Relaxed structures: Sr2PtPd3

In Sr2PtPd3, one Pt atom in 4 was replaced by Ni, Zn or Ga. All runs used one cell of 24 atoms, in which the atoms and the lattice relaxed.

Sr2PtPd3 (R-3m), relaxed in r2SCAN+rVV10:
{"group": "R-3m", "cell": {"a": 5.523, "c": 13.487}, "sites": [["Pd", "9d", 0, 0.5, 0.5], ["Pt", "3a", 0, 0, 0], ["Sr", "6c", 0, 0, 0.3742]]}

Sr2PtPd3 (R-3m), relaxed in HSE06:
{"group": "R-3m", "cell": {"a": 5.574, "c": 13.564}, "sites": [["Pd", "9d", 0, 0.5, 0.5], ["Pt", "3a", 0, 0, 0], ["Sr", "6c", 0, 0, 0.3739]]}

Sr2PtPd3 (R-3m), relaxed in HISS:
{"group": "R-3m", "cell": {"a": 5.573, "c": 13.558}, "sites": [["Pd", "9d", 0, 0.5, 0.5], ["Pt", "3a", 0, 0, 0], ["Sr", "6c", 0, 0, 0.3738]]}

Ni substituting for Pt in Sr2PtPd3 (R-3m), 1 in 4, relaxed in r2SCAN:
{"group": "R-3m", "cell": {"a": 11.117, "c": 13.405}, "sites": [["Ni", "3a", 0, 0, 0], ["Pd", "18g", 0, 0.2501, 0.5], ["Pd", "18h", 0.0827, 0.1654, 0.1606], ["Pt", "9e", 0, 0.5, 0], ["Sr", "6c", 0, 0, 0.3727], ["Sr", "18h", 0.0015, 0.5008, 0.3744]]}

Ni substituting for Pt in Sr2PtPd3 (R-3m), 1 in 4, relaxed in PBEsol:
{"group": "R-3m", "cell": {"a": 11.012, "c": 13.272}, "sites": [["Ni", "3a", 0, 0, 0], ["Pd", "18g", 0, 0.2502, 0.5], ["Pd", "18h", 0.0827, 0.1654, 0.1613], ["Pt", "9e", 0, 0.5, 0], ["Sr", "6c", 0, 0, 0.3729], ["Sr", "18h", 0.0012, 0.5006, 0.3745]]}

Ni substituting for Pt in Sr2PtPd3 (R-3m), 1 in 4, relaxed in r2SCAN+rVV10:
{"group": "R-3m", "cell": {"a": 11.055, "c": 13.335}, "sites": [["Ni", "3a", 0, 0, 0], ["Pd", "18g", 0, 0.2501, 0.5], ["Pd", "18h", 0.0827, 0.1655, 0.1606], ["Pt", "9e", 0, 0.5, 0], ["Sr", "6c", 0, 0, 0.3727], ["Sr", "18h", 0.0015, 0.5007, 0.3745]]}

Ni substituting for Pt in Sr2PtPd3 (R-3m), 1 in 4, relaxed in HSE06:
{"group": "R-3m", "cell": {"a": 11.149, "c": 13.44}, "sites": [["Ni", "3a", 0, 0, 0], ["Pd", "18g", 0, 0.2503, 0.5], ["Pd", "18h", 0.0827, 0.1653, 0.1618], ["Pt", "9e", 0, 0.5, 0], ["Sr", "6c", 0, 0, 0.3729], ["Sr", "18h", 0.0009, 0.5005, 0.374]]}

Ni substituting for Pt in Sr2PtPd3 (R-3m), 1 in 4, relaxed in HISS:
{"group": "R-3m", "cell": {"a": 11.146, "c": 13.434}, "sites": [["Ni", "3a", 0, 0, 0], ["Pd", "18g", 0, 0.2503, 0.5], ["Pd", "18h", 0.0827, 0.1654, 0.162], ["Pt", "9e", 0, 0.5, 0], ["Sr", "6c", 0, 0, 0.3728], ["Sr", "18h", 0.0007, 0.5003, 0.3739]]}

Zn substituting for Pt in Sr2PtPd3 (R-3m), 1 in 4, relaxed in r2SCAN:
{"group": "R-3m", "cell": {"a": 11.183, "c": 13.408}, "sites": [["Pd", "18g", 0, 0.2504, 0.5], ["Pd", "18h", 0.0834, 0.1668, 0.1598], ["Pt", "9e", 0, 0.5, 0], ["Sr", "6c", 0, 0, 0.3741], ["Sr", "18h", 0.0067, 0.5034, 0.3744], ["Zn", "3a", 0, 0, 0]]}

Zn substituting for Pt in Sr2PtPd3 (R-3m), 1 in 4, relaxed in PBEsol:
{"group": "R-3m", "cell": {"a": 11.072, "c": 13.278}, "sites": [["Pd", "18g", 0, 0.2505, 0.5], ["Pd", "18h", 0.0834, 0.1668, 0.1607], ["Pt", "9e", 0, 0.5, 0], ["Sr", "6c", 0, 0, 0.3741], ["Sr", "18h", 0.0061, 0.503, 0.3746], ["Zn", "3a", 0, 0, 0]]}

Zn substituting for Pt in Sr2PtPd3 (R-3m), 1 in 4, relaxed in r2SCAN+rVV10:
{"group": "R-3m", "cell": {"a": 11.119, "c": 13.339}, "sites": [["Pd", "18g", 0, 0.2504, 0.5], ["Pd", "18h", 0.0834, 0.1668, 0.1598], ["Pt", "9e", 0, 0.5, 0], ["Sr", "6c", 0, 0, 0.374], ["Sr", "18h", 0.0066, 0.5033, 0.3745], ["Zn", "3a", 0, 0, 0]]}

Zn substituting for Pt in Sr2PtPd3 (R-3m), 1 in 4, relaxed in HSE06:
{"group": "R-3m", "cell": {"a": 11.241, "c": 13.406}, "sites": [["Pd", "18g", 0, 0.2504, 0.5], ["Pd", "18h", 0.0834, 0.1668, 0.1596], ["Pt", "9e", 0, 0.5, 0], ["Sr", "6c", 0, 0, 0.3742], ["Sr", "18h", 0.0077, 0.5038, 0.3738], ["Zn", "3a", 0, 0, 0]]}

Zn substituting for Pt in Sr2PtPd3 (R-3m), 1 in 4, relaxed in HISS:
{"group": "R-3m", "cell": {"a": 11.249, "c": 13.381}, "sites": [["Pd", "18g", 0, 0.2503, 0.5], ["Pd", "18h", 0.0834, 0.1668, 0.1588], ["Pt", "9e", 0, 0.5, 0], ["Sr", "6c", 0, 0, 0.3741], ["Sr", "18h", 0.0082, 0.5041, 0.3736], ["Zn", "3a", 0, 0, 0]]}

Ga substituting for Pt in Sr2PtPd3 (R-3m), 1 in 4, relaxed in r2SCAN:
{"group": "R-3m", "cell": {"a": 11.201, "c": 13.371}, "sites": [["Ga", "3a", 0, 0, 0], ["Pd", "18g", 0, 0.2498, 0.5], ["Pd", "18h", 0.0841, 0.1682, 0.1573], ["Pt", "9e", 0, 0.5, 0], ["Sr", "6c", 0, 0, 0.3736], ["Sr", "18h", 0.0086, 0.5043, 0.3746]]}

Ga substituting for Pt in Sr2PtPd3 (R-3m), 1 in 4, relaxed in PBEsol:
{"group": "R-3m", "cell": {"a": 11.093, "c": 13.233}, "sites": [["Ga", "3a", 0, 0, 0], ["Pd", "18g", 0, 0.25, 0.5], ["Pd", "18h", 0.0841, 0.1681, 0.1582], ["Pt", "9e", 0, 0.5, 0], ["Sr", "6c", 0, 0, 0.3737], ["Sr", "18h", 0.0081, 0.504, 0.3748]]}

Ga substituting for Pt in Sr2PtPd3 (R-3m), 1 in 4, relaxed in r2SCAN+rVV10:
{"group": "R-3m", "cell": {"a": 11.137, "c": 13.304}, "sites": [["Ga", "3a", 0, 0, 0], ["Pd", "18g", 0, 0.2498, 0.5], ["Pd", "18h", 0.0841, 0.1682, 0.1576], ["Pt", "9e", 0, 0.5, 0], ["Sr", "6c", 0, 0, 0.3736], ["Sr", "18h", 0.0085, 0.5043, 0.3747]]}

Ga substituting for Pt in Sr2PtPd3 (R-3m), 1 in 4, relaxed in HSE06:
{"group": "R-3m", "cell": {"a": 11.255, "c": 13.363}, "sites": [["Ga", "3a", 0, 0, 0], ["Pd", "18g", 0, 0.2499, 0.5], ["Pd", "18h", 0.084, 0.1681, 0.1561], ["Pt", "9e", 0, 0.5, 0], ["Sr", "6c", 0, 0, 0.3737], ["Sr", "18h", 0.0096, 0.5048, 0.374]]}

Ga substituting for Pt in Sr2PtPd3 (R-3m), 1 in 4, relaxed in HISS:
{"group": "R-3m", "cell": {"a": 11.26, "c": 13.342}, "sites": [["Ga", "3a", 0, 0, 0], ["Pd", "18g", 0, 0.2499, 0.5], ["Pd", "18h", 0.084, 0.1679, 0.1553], ["Pt", "9e", 0, 0.5, 0], ["Sr", "6c", 0, 0, 0.3737], ["Sr", "18h", 0.0102, 0.5051, 0.3737]]}
